Relaxed surfaces of GeV2O7 (Pa-3)

Miller indices refer to the conventional cell with roughly a = 8.4 Å. A slab's termination, or an adsorbate's site, needn't be the most stable one. Unless it was free, the lattice is the bulk crystal's, which may come from another functional.

A (100) slab (8 Ge, 56 O and 16 V atoms), relaxed in r2SCAN with the first 40 atoms held:
80
Lattice="8.364 0 0 0 8.364 0 0 0 32.3463" pbc="T T F"
O 7.497 3.654 12.52
O 5.049 7.836 12.52
V 3.164 3.164 13.064
V 1.018 7.346 13.064
O 3.654 1.562 13.215
O 0.528 5.744 13.215
O 1.562 3.315 13.554
O 2.62 7.497 13.554
O 0 0 14.082
Ge 4.182 0 14.082
Ge 0 4.182 14.082
O 4.182 4.182 14.082
O 5.744 0.867 14.61
O 6.802 5.049 14.61
O 7.836 2.62 14.949
O 4.71 6.802 14.949
V 7.346 1.018 15.1
V 5.2 5.2 15.1
O 3.315 0.528 15.644
O 0.867 4.71 15.644
O 7.497 0.528 16.702
O 5.049 4.71 16.702
V 3.164 1.018 17.246
V 1.018 5.2 17.246
O 3.654 2.62 17.397
O 0.528 6.802 17.397
O 1.562 0.867 17.736
O 2.62 5.049 17.736
Ge 0 0 18.264
O 4.182 0 18.264
O 0 4.182 18.264
Ge 4.182 4.182 18.264
O 5.744 3.315 18.792
O 6.802 7.497 18.792
O 7.836 1.562 19.131
O 4.71 5.744 19.131
V 7.346 3.164 19.282
V 5.2 7.346 19.282
O 3.315 3.654 19.826
O 0.867 7.836 19.826
O 3.361 0.892 7.502
O 0.821 5.074 7.502
O 3.778 3.238 8.807
O 0.404 7.42 8.807
V 3.284 1.525 8.934
V 0.898 5.707 8.934
O 1.709 1.288 9.604
O 2.473 5.47 9.604
Ge 0.207 0.341 10.012
O 4.382 0.556 10.035
Ge 3.975 4.523 10.012
O 8.164 4.738 10.035
O 7.74 1.928 10.265
O 4.806 6.11 10.265
O 5.662 3.748 10.48
O 6.884 7.93 10.48
V 7.279 3.499 10.834
V 5.267 7.681 10.834
O 3.265 3.803 11.503
O 0.917 7.985 11.503
O 7.447 3.803 20.843
O 5.099 7.985 20.843
V 3.097 3.499 21.512
V 1.085 7.681 21.512
O 1.48 3.748 21.867
O 2.702 7.93 21.867
O 3.558 1.928 22.081
O 0.624 6.11 22.081
Ge 4.389 0.341 22.335
O 0.2 0.556 22.312
Ge 8.157 4.523 22.335
O 3.982 4.738 22.312
O 5.891 1.288 22.743
O 6.655 5.47 22.743
V 7.466 1.525 23.413
V 5.08 5.707 23.413
O 7.96 3.238 23.539
O 4.586 7.42 23.539
O 7.543 0.892 24.845
O 5.003 5.074 24.845
